Relaxed structures from a DFT study of interstitial Cu at the threading mixed (a+c) dislocation in GaN (P63mc)

They can include metastable forms and reference structures, such as a clean host or a free molecule. Learned potentials proposed many of the starting structures, and made any amorphous part.

The defect in the dipole's cell (CuGa336N336, charge -2, net moment 1 μB), relaxed in r2SCAN:
673
Lattice="19.2073 -19.3712 2.4399 18.9034 19.3712 -3.2153 0 0 10.3674" pbc="T T T"
N 21.734 9.21 -1.753
N 17.022 11.982 -1.794
N 23.373 11.986 -1.757
N 20.221 11.976 -1.704
Ga 13.717 10.163 -1.553
N 15.796 14.822 -1.593
N 18.882 14.762 -1.556
N 22.006 14.756 -1.577
Ga 28.052 7.437 -1.499
Ga 15.312 7.297 -1.372
Ga 26.467 10.153 -1.353
N 20.697 17.542 -1.352
N 17.54 17.586 -1.308
Ga 24.926 7.414 -1.195
Ga 16.923 10.116 -1.233
Ga 23.321 10.15 -1.154
Ga 24.967 12.91 -1.152
Ga 15.422 12.961 -1.204
Ga 26.628 4.702 -1.139
Ga 18.56 7.351 -1.127
Ga 21.769 7.384 -1.076
Ga 20.14 10.128 -1.112
Ga 18.63 12.898 -1.052
Ga 23.509 4.646 -0.954
Ga 21.816 12.902 -1.039
Ga 20.334 4.615 -0.922
Ga 20.463 15.675 -0.853
Ga 28.592 2.055 -0.833
Ga 17.345 15.702 -0.831
Ga 22.281 1.868 -0.669
Ga 25.433 1.919 -0.745
Ga 32.204 1.241 -0.576
Ga 19.125 1.831 -0.645
Ga 19.149 18.463 -0.619
Ga 35.384 1.009 -0.54
N 7.089 4.634 -0.272
N 32.576 4.779 -0.341
Ga 12.854 0.546 -0.125
Ga 34.174 3.776 -0.075
N 10.366 4.575 -0.108
N 8.854 7.371 -0.078
Ga 9.898 0.847 0.046
N 10.501 10.136 0.049
Ga 3.6 0.924 0.098
Ga 6.757 0.916 0.067
N 12.127 7.31 0.218
Ga 16.774 -3.797 0.306
Ga 5.458 3.697 0.284
Ga 8.668 3.67 0.342
N 29.566 4.785 0.276
N 13.739 4.404 0.417
Ga 7.208 6.464 0.45
N 27.992 7.462 0.441
N 13.77 10.11 0.423
Ga 11.938 3.584 0.565
Ga 10.432 6.418 0.637
N 15.349 7.266 0.602
N 26.422 10.178 0.591
N 12.208 -4.778 0.737
Ga 31.198 4.052 0.743
N 16.946 10.116 0.734
Ga 15.394 -6.591 0.835
Ga 31.447 -6.338 0.845
N 26.602 4.682 0.803
N 18.578 7.33 0.837
N 24.903 7.413 0.751
N 20.14 10.132 0.845
N 23.299 10.163 0.796
N 24.921 12.944 0.797
N 15.421 12.962 0.763
N 10.654 -7.445 0.9
N 17.126 4.504 0.924
Ga 29.615 6.586 0.897
N 21.77 7.374 0.878
Ga 12.088 9.206 0.85
N 18.619 12.917 0.909
N 21.787 12.928 0.915
N 20.357 4.584 1.038
N 23.517 4.626 0.997
Ga 13.682 6.297 1.024
Ga 13.847 -9.278 1.085
N 28.64 1.99 1.12
Ga 28.031 9.261 1.075
Ga 13.755 11.973 1.113
N 17.257 15.735 1.123
N 20.405 15.713 1.1
N 31.928 -4.471 1.178
Ga 13.847 -4.059 1.192
N 33.612 -1.61 1.182
N 25.461 1.887 1.212
Ga 15.302 9.156 1.213
N 7.573 -7.396 1.259
Ga 12.283 -6.589 1.347
N 9.249 -4.673 1.288
N 15.996 1.649 1.341
N 19.148 1.787 1.314
N 22.304 1.841 1.287
Ga 26.513 6.519 1.315
N 19.103 18.504 1.334
N 30.321 -0.577 1.385
N 35.398 1.057 1.417
N 32.239 1.317 1.364
Ga 28.206 3.816 1.394
Ga 16.962 6.398 1.412
Ga 18.529 9.199 1.435
Ga 24.895 9.24 1.358
Ga 16.967 11.982 1.423
Ga 10.702 -9.25 1.515
N 6.207 -4.614 1.531
N 24.18 -0.915 1.549
N 27.295 -0.815 1.488
Ga 23.379 6.477 1.519
Ga 21.734 9.221 1.479
Ga 20.191 11.972 1.524
Ga 23.368 11.985 1.477
Ga 33.517 -3.515 1.56
N 11.213 -1.988 1.573
N 21.036 -0.957 1.617
Ga 15.58 3.526 1.57
Ga 20.196 6.451 1.553
Ga 15.561 14.814 1.634
N 8.087 -1.851 1.709
N 14.753 -1.362 1.698
N 17.875 -1.048 1.702
Ga 18.8 3.658 1.732
Ga 21.99 3.7 1.747
Ga 25.133 3.735 1.656
Ga 18.796 14.743 1.676
Ga 21.964 14.744 1.657
Ga 9.182 -6.511 1.801
N 26.077 -3.673 1.831
N 29.164 -3.511 1.759
N 4.943 -1.831 1.806
N 12.831 0.574 1.804
Ga 10.848 -3.824 1.865
N 22.943 -3.708 1.869
Ga 35.226 -0.819 1.899
Ga 27.12 1.037 1.921
N 34.149 3.861 1.859
Ga 17.489 17.545 1.914
Ga 20.655 17.519 1.875
N 19.824 -3.745 1.984
Ga 32.135 -0.641 1.95
N 6.781 0.942 2.022
N 9.911 0.885 1.996
Ga 20.783 0.915 2.043
Ga 23.943 0.952 1.987
Ga 30.336 1.368 1.991
N 23.083 -14.727 2.144
N 21.592 -6.493 2.148
N 24.775 -6.475 2.091
Ga 17.652 0.84 2.086
N 3.626 0.947 2.053
N 19.919 -14.716 2.225
N 24.824 -11.98 2.244
N 23.252 -9.237 2.231
N 28.027 -6.449 2.192
N 16.747 -3.879 2.241
Ga 7.801 -3.709 2.164
Ga 25.827 -1.796 2.25
Ga 28.969 -1.702 2.163
Ga 14.652 0.586 2.244
Ga 33.849 2.002 2.181
N 5.48 3.717 2.242
N 21.63 -11.985 2.275
N 20.081 -9.254 2.35
N 26.467 -9.223 2.273
Ga 4.689 -3.691 2.303
Ga 22.672 -1.839 2.316
N 8.697 3.701 2.305
N 16.793 -14.66 2.424
N 18.475 -11.973 2.449
N 18.456 -6.54 2.357
Ga 19.524 -1.88 2.406
Ga 12.88 -1.391 2.408
Ga 9.725 -0.998 2.403
N 7.224 6.475 2.41
Ga 27.793 -4.513 2.548
Ga 16.376 -2.033 2.522
Ga 3.397 -0.918 2.547
Ga 6.555 -0.926 2.485
N 11.969 3.604 2.521
Ga 19.646 -18.44 2.596
N 16.932 -9.26 2.625
Ga 21.437 -4.627 2.641
Ga 24.573 -4.594 2.566
N 31.082 3.779 2.559
N 10.466 6.432 2.604
Ga 11.572 1.711 2.722
Ga 8.403 1.824 2.743
Ga 5.236 1.853 2.744
Ga 21.493 -15.681 2.76
N 15.339 -11.94 2.775
Ga 23.214 -7.379 2.794
Ga 26.419 -7.335 2.812
N 15.333 -6.562 2.773
N 31.376 -6.599 2.762
Ga 18.361 -4.686 2.838
Ga 2.074 1.852 2.786
N 29.551 6.534 2.834
N 12.115 9.202 2.829
Ga 18.356 -15.666 2.885
Ga 23.225 -12.909 2.859
Ga 21.689 -10.157 2.928
Ga 24.863 -10.13 2.884
Ga 20.072 -7.416 2.93
Ga 32.684 4.685 2.904
Ga 20.067 -12.918 2.961
Ga 28.068 -10.134 3
N 13.788 -9.245 3.024
N 13.724 -3.776 3.009
Ga 7.107 4.613 2.952
N 13.741 6.306 3.003
N 27.98 9.235 3.016
Ga 18.548 -10.169 3.124
Ga 29.647 -7.344 3.084
Ga 31.519 -4.581 3.103
Ga 10.369 4.543 3.106
Ga 8.84 7.371 3.143
N 13.743 12.073 3.069
Ga 16.941 -12.892 3.205
N 12.209 -11.902 3.218
Ga 16.961 -7.446 3.233
N 15.319 9.18 3.187
N 12.219 -6.529 3.286
Ga 15.31 -4.725 3.328
N 28.107 3.731 3.332
N 26.457 6.48 3.259
N 24.867 9.225 3.304
Ga 10.45 10.167 3.282
N 16.985 6.386 3.378
Ga 12.083 7.318 3.426
N 18.541 9.2 3.396
N 21.728 9.213 3.432
N 16.986 12.008 3.392
N 23.366 11.989 3.427
Ga 15.414 -10.151 3.462
N 10.645 -9.213 3.456
N 33.323 -3.505 3.488
N 15.537 3.528 3.515
Ga 29.707 4.731 3.521
N 20.186 6.43 3.51
N 23.345 6.448 3.469
N 20.205 11.983 3.482
Ga 13.835 -12.813 3.622
N 25.067 3.684 3.602
Ga 13.677 10.192 3.648
N 18.816 14.769 3.631
N 21.982 14.759 3.608
N 15.574 14.884 3.61
Ga 13.841 -7.452 3.681
N 9.12 -6.466 3.744
N 18.762 3.628 3.691
N 21.941 3.661 3.701
Ga 13.768 4.436 3.65
Ga 28.051 7.437 3.685
N 10.747 -3.738 3.8
N 35.165 -0.805 3.843
Ga 15.302 7.308 3.815
Ga 26.465 10.153 3.831
N 20.684 17.542 3.83
Ga 12.271 -10.119 3.886
N 32.129 -0.628 3.889
N 23.878 0.904 3.943
N 27.062 0.982 3.88
N 30.287 1.292 3.931
Ga 16.906 10.132 3.947
N 17.518 17.589 3.87
Ga 12.358 -4.732 3.984
N 17.603 0.797 4.036
N 20.727 0.868 3.996
Ga 26.628 4.7 4.044
Ga 24.925 7.414 3.988
Ga 23.318 10.152 4.03
Ga 24.963 12.91 4.032
Ga 15.366 12.983 3.971
Ga 10.719 -7.426 4.145
N 7.73 -3.657 4.109
N 28.921 -1.755 4.137
N 33.849 2.073 4.129
Ga 17.082 4.565 4.136
Ga 18.555 7.357 4.057
Ga 21.767 7.386 4.108
Ga 20.133 10.132 4.072
Ga 18.608 12.902 4.138
Ga 21.806 12.904 4.146
N 25.763 -1.844 4.208
N 14.614 0.555 4.177
Ga 23.511 4.644 4.23
N 4.631 -3.648 4.253
N 22.61 -1.888 4.27
N 12.825 -1.319 4.343
Ga 20.333 4.617 4.262
Ga 17.249 15.709 4.328
Ga 20.428 15.676 4.327
N 19.466 -1.936 4.36
Ga 33.515 -1.792 4.406
N 6.497 -0.878 4.44
N 9.665 -0.945 4.361
Ga 25.441 1.908 4.439
Ga 28.598 2.05 4.351
Ga 7.596 -7.396 4.501
Ga 9.276 -4.697 4.534
N 24.513 -4.641 4.521
N 27.678 -4.601 4.511
N 16.37 -2.114 4.472
N 3.345 -0.875 4.5
Ga 19.125 1.832 4.539
Ga 22.283 1.868 4.514
N 19.668 -18.409 4.552
N 21.37 -4.674 4.59
Ga 30.321 -0.6 4.638
Ga 35.359 0.974 4.637
Ga 32.204 1.21 4.598
Ga 15.977 1.73 4.563
Ga 19.136 18.46 4.566
N 21.508 -15.659 4.713
N 23.169 -7.405 4.748
Ga 27.31 -0.82 4.712
N 11.508 1.795 4.679
N 2.028 1.892 4.739
N 5.194 1.894 4.698
N 8.364 1.872 4.699
N 18.36 -15.633 4.833
N 23.228 -12.898 4.813
N 24.853 -10.14 4.841
N 26.375 -7.376 4.775
N 18.274 -4.747 4.781
Ga 6.191 -4.628 4.769
Ga 11.16 -2.072 4.808
Ga 21.023 -0.92 4.844
Ga 24.175 -0.888 4.778
N 32.58 4.777 4.841
N 20.055 -12.904 4.909
N 21.663 -10.161 4.878
N 20.013 -7.441 4.876
N 30.859 -4.584 4.876
Ga 8.053 -1.882 4.937
Ga 14.727 -1.278 4.937
Ga 17.86 -0.987 4.925
N 7.091 4.639 4.914
N 28.074 -10.15 4.968
N 29.601 -7.387 5.035
Ga 26.086 -3.645 5.049
Ga 29.25 -3.578 5.016
Ga 4.908 -1.851 5.035
N 16.911 -12.868 5.146
N 18.506 -10.171 5.068
Ga 22.934 -3.678 5.1
Ga 12.853 0.547 5.058
Ga 34.172 3.764 5.106
N 10.367 4.583 5.077
N 8.858 7.387 5.111
N 16.885 -7.478 5.175
Ga 19.818 -3.707 5.219
Ga 9.897 0.848 5.23
Ga 18.125 -17.493 5.315
Ga 24.755 -6.44 5.316
N 15.185 -4.818 5.265
Ga 3.597 0.924 5.283
Ga 6.756 0.917 5.252
N 10.503 10.189 5.256
Ga 23.116 -14.752 5.375
N 15.356 -10.165 5.402
Ga 21.593 -6.466 5.38
Ga 27.958 -6.39 5.4
N 12.127 7.334 5.402
Ga 19.966 -14.754 5.462
Ga 21.66 -11.994 5.509
Ga 24.834 -11.982 5.47
Ga 23.259 -9.222 5.462
Ga 26.452 -9.202 5.492
Ga 16.771 -3.796 5.49
Ga 5.458 3.699 5.469
Ga 8.669 3.673 5.526
N 29.566 4.784 5.458
N 13.772 -12.841 5.56
Ga 20.109 -9.244 5.587
N 13.763 -7.488 5.62
Ga 18.478 -6.512 5.598
N 13.736 4.416 5.601
Ga 7.212 6.471 5.636
N 27.992 7.461 5.625
N 13.724 10.219 5.616
Ga 16.863 -14.715 5.665
Ga 18.526 -11.993 5.688
Ga 31.183 -6.335 5.697
Ga 11.938 3.59 5.75
N 12.207 -10.145 5.825
Ga 10.435 6.43 5.821
N 15.334 7.3 5.786
N 26.421 10.177 5.775
Ga 16.981 -9.272 5.867
N 12.205 -4.778 5.921
Ga 31.2 4.054 5.923
N 24.902 7.413 5.934
N 16.937 10.132 5.911
N 15.418 13.008 5.939
Ga 15.407 -11.977 6.017
Ga 15.392 -6.591 6.019
N 26.601 4.683 5.986
N 18.573 7.336 6.019
Ga 12.084 9.235 6.04
N 20.136 10.133 6.028
N 23.298 10.162 5.98
N 24.921 12.943 5.98
N 10.652 -7.445 6.084
N 17.12 4.515 6.106
Ga 29.616 6.586 6.08
N 21.768 7.375 6.061
N 18.614 12.921 6.097
N 21.786 12.927 6.099
N 20.355 4.587 6.221
N 23.517 4.626 6.18
Ga 13.679 6.311 6.208
Ga 13.669 12.153 6.239
Ga 13.846 -9.278 6.268
N 28.641 1.993 6.305
Ga 28.031 9.26 6.259
N 20.424 15.716 6.279
N 17.31 15.758 6.276
N 7.57 -7.395 6.443
Ga 13.844 -4.06 6.376
N 33.564 -1.643 6.371
N 25.462 1.886 6.394
Ga 15.278 9.206 6.388
Ga 12.278 -11.944 6.461
Ga 12.282 -6.59 6.531
N 9.245 -4.672 6.473
N 32.233 1.33 6.538
N 15.996 1.652 6.524
N 19.147 1.79 6.497
N 22.304 1.842 6.47
Ga 26.513 6.52 6.498
Ga 24.895 9.24 6.542
N 19.12 18.511 6.518
N 30.314 -0.573 6.572
N 35.385 1.056 6.592
Ga 28.205 3.82 6.577
Ga 16.953 6.413 6.593
Ga 18.521 9.205 6.617
Ga 16.951 11.988 6.607
Ga 10.701 -9.25 6.698
N 6.197 -4.613 6.715
N 24.18 -0.913 6.731
N 27.295 -0.825 6.657
Ga 20.193 6.454 6.736
Ga 23.377 6.477 6.702
Ga 21.732 9.222 6.662
Ga 20.188 11.972 6.707
Ga 23.368 11.984 6.661
N 11.211 -1.987 6.757
N 21.036 -0.956 6.8
Ga 15.582 3.53 6.754
Ga 25.132 3.735 6.838
Ga 21.974 14.743 6.839
Ga 15.675 14.822 6.834
N 29.144 -3.52 6.947
N 8.084 -1.851 6.893
N 14.753 -1.361 6.882
N 17.875 -1.047 6.886
Ga 18.798 3.662 6.915
Ga 21.989 3.702 6.931
Ga 18.823 14.75 6.853
Ga 9.179 -6.511 6.985
Ga 10.845 -3.824 7.049
N 26.081 -3.664 7.009
Ga 33.282 -3.476 6.974
N 4.936 -1.831 6.989
N 12.831 0.575 6.988
N 34.149 3.862 7.041
N 22.945 -3.706 7.053
Ga 35.204 -0.824 7.06
Ga 32.127 -0.614 7.135
Ga 27.119 1.037 7.098
Ga 20.666 17.52 7.059
Ga 17.511 17.555 7.096
N 19.825 -3.745 7.168
N 3.623 0.947 7.237
N 6.78 0.942 7.205
N 9.91 0.886 7.18
Ga 20.782 0.917 7.226
Ga 23.941 0.954 7.171
Ga 30.338 1.393 7.18
N 18.077 -17.45 7.266
N 23.082 -14.727 7.329
N 21.59 -6.492 7.332
N 24.769 -6.47 7.276
Ga 7.795 -3.709 7.347
Ga 17.652 0.841 7.27
N 19.914 -14.721 7.41
N 24.825 -11.978 7.428
N 23.251 -9.236 7.416
N 27.994 -6.419 7.371
N 16.747 -3.879 7.425
Ga 25.82 -1.788 7.44
Ga 28.949 -1.649 7.365
Ga 14.652 0.587 7.427
Ga 33.846 2.005 7.366
N 5.483 3.721 7.426
N 21.629 -11.986 7.459
N 20.081 -9.254 7.534
N 26.466 -9.216 7.455
N 18.455 -6.54 7.541
Ga 4.676 -3.691 7.486
Ga 22.67 -1.836 7.501
N 8.698 3.704 7.488
N 16.789 -14.666 7.607
N 18.474 -11.976 7.633
Ga 19.524 -1.879 7.59
Ga 12.88 -1.39 7.591
Ga 9.723 -0.998 7.586
N 7.235 6.489 7.595
N 31.24 -6.289 7.685
Ga 30.824 -4.243 7.651
Ga 16.377 -2.032 7.706
Ga 3.389 -0.919 7.73
Ga 6.551 -0.926 7.669
N 11.969 3.605 7.706
N 31.082 3.781 7.739
Ga 19.637 -18.446 7.781
N 16.933 -9.261 7.808
Ga 21.438 -4.626 7.825
Ga 24.571 -4.59 7.753
Ga 27.723 -4.518 7.765
N 10.471 6.438 7.787
Ga 21.49 -15.682 7.944
Ga 11.571 1.712 7.905
Ga 8.401 1.826 7.927
Ga 5.235 1.855 7.927
Ga 23.225 -12.909 8.043
N 15.34 -11.941 7.958
Ga 23.211 -7.378 7.98
Ga 26.412 -7.334 8.003
N 15.333 -6.562 7.957
Ga 18.362 -4.686 8.022
Ga 2.07 1.851 7.969
N 29.552 6.535 8.018
N 12.137 9.204 8.012
Ga 18.35 -15.676 8.068
Ga 20.066 -12.921 8.145
Ga 21.689 -10.158 8.112
Ga 24.864 -10.128 8.068
Ga 20.071 -7.416 8.114
Ga 7.11 4.62 8.135
Ga 32.684 4.686 8.088
Ga 28.073 -10.11 8.193
N 13.789 -9.246 8.208
Ga 29.67 -7.251 8.237
N 13.725 -3.777 8.193
N 13.745 6.304 8.187
N 27.982 9.236 8.199
N 13.826 12.033 8.224
Ga 18.547 -10.17 8.307
Ga 10.369 4.546 8.289
Ga 8.855 7.393 8.325
Ga 16.94 -12.896 8.388
N 12.211 -11.904 8.402
Ga 16.961 -7.446 8.417
N 26.457 6.481 8.442
N 15.347 9.16 8.358
N 12.219 -6.53 8.47
Ga 15.311 -4.725 8.512
N 28.107 3.738 8.514
N 24.87 9.225 8.488
Ga 10.502 10.227 8.453
Ga 15.415 -10.152 8.646
N 10.645 -9.214 8.639
N 16.992 6.38 8.559
Ga 12.087 7.318 8.612
N 18.554 9.19 8.578
N 15.539 3.527 8.699
Ga 29.708 4.733 8.706
N 20.19 6.427 8.693
N 23.346 6.448 8.652
Ga 13.837 -12.815 8.805
N 25.065 3.69 8.784
Ga 13.768 4.433 8.833
Ga 13.841 -7.453 8.864
N 9.12 -6.467 8.928
N 33.456 -3.412 8.897
N 18.764 3.626 8.873
N 21.941 3.66 8.885
N 10.749 -3.739 8.983
N 35.225 -0.747 9.007
Ga 12.271 -10.12 9.07
N 32.146 -0.584 9.069
N 23.875 0.906 9.126
N 27.047 1.003 9.054
N 30.291 1.317 9.119
Ga 12.359 -4.732 9.167
N 17.603 0.796 9.219
N 20.727 0.867 9.179
Ga 10.72 -7.426 9.329
N 7.733 -3.658 9.291
N 28.879 -1.666 9.299
N 33.857 2.087 9.318
Ga 17.085 4.562 9.32
N 4.637 -3.648 9.435
N 25.762 -1.837 9.394
N 14.614 0.555 9.36
N 19.467 -1.936 9.544
N 22.61 -1.889 9.453
N 12.826 -1.32 9.526
N 9.666 -0.946 9.544
Ga 33.603 -1.648 9.612
N 6.5 -0.879 9.623
N 19.661 -18.412 9.736
Ga 7.597 -7.397 9.684
Ga 9.278 -4.697 9.717
N 24.537 -4.633 9.705
N 27.732 -4.571 9.71
Cu 31.621 -3.837 9.747
N 16.371 -2.114 9.655
N 3.353 -0.874 9.682
Ga 15.978 1.728 9.747
N 21.379 -4.673 9.774
Ga 30.325 -0.583 9.82
N 21.508 -15.659 9.897
N 23.186 -7.399 9.933
Ga 27.29 -0.785 9.911
N 11.509 1.792 9.862
N 2.034 1.895 9.921
N 5.196 1.893 9.881
N 8.364 1.87 9.882
N 18.358 -15.635 10.015
N 23.232 -12.895 9.997
N 24.867 -10.13 10.025
N 26.424 -7.356 9.966
N 18.278 -4.747 9.964
Ga 6.195 -4.628 9.952
Ga 11.161 -2.073 9.992
Ga 21.023 -0.921 10.029
Ga 24.172 -0.887 9.964
N 20.057 -12.903 10.093
N 21.67 -10.158 10.061
N 20.02 -7.44 10.06
Ga 8.055 -1.883 10.12
Ga 14.728 -1.278 10.12
Ga 17.861 -0.987 10.109
N 28.108 -10.108 10.156
N 29.775 -7.245 10.235
Ga 29.323 -3.5 10.206
Ga 4.912 -1.852 10.218
N 16.912 -12.868 10.329
N 18.509 -10.17 10.251
Ga 22.946 -3.678 10.285
Ga 26.113 -3.636 10.253
N 16.888 -7.478 10.359
N 15.187 -4.818 10.448
Ga 19.823 -3.708 10.403
Ga 18.117 -17.496 10.494
Ga 24.78 -6.433 10.501
Ga 19.965 -14.754 10.644
Ga 23.117 -14.75 10.558
N 15.358 -10.165 10.586
Ga 23.267 -9.218 10.645
Ga 21.602 -6.465 10.564
Ga 28.03 -6.361 10.597
N 13.773 -12.841 10.744
Ga 21.662 -11.992 10.692
Ga 24.839 -11.976 10.654
Ga 26.468 -9.187 10.681
Ga 16.863 -14.715 10.848
Ga 20.112 -9.244 10.771
N 13.765 -7.488 10.804
Ga 18.482 -6.512 10.781
Ga 18.527 -11.993 10.872
N 12.209 -10.144 11.008
Ga 16.983 -9.271 11.05
Ga 15.408 -11.977 11.2
Ga 12.279 -11.943 11.645
N 18.093 -17.433 12.447
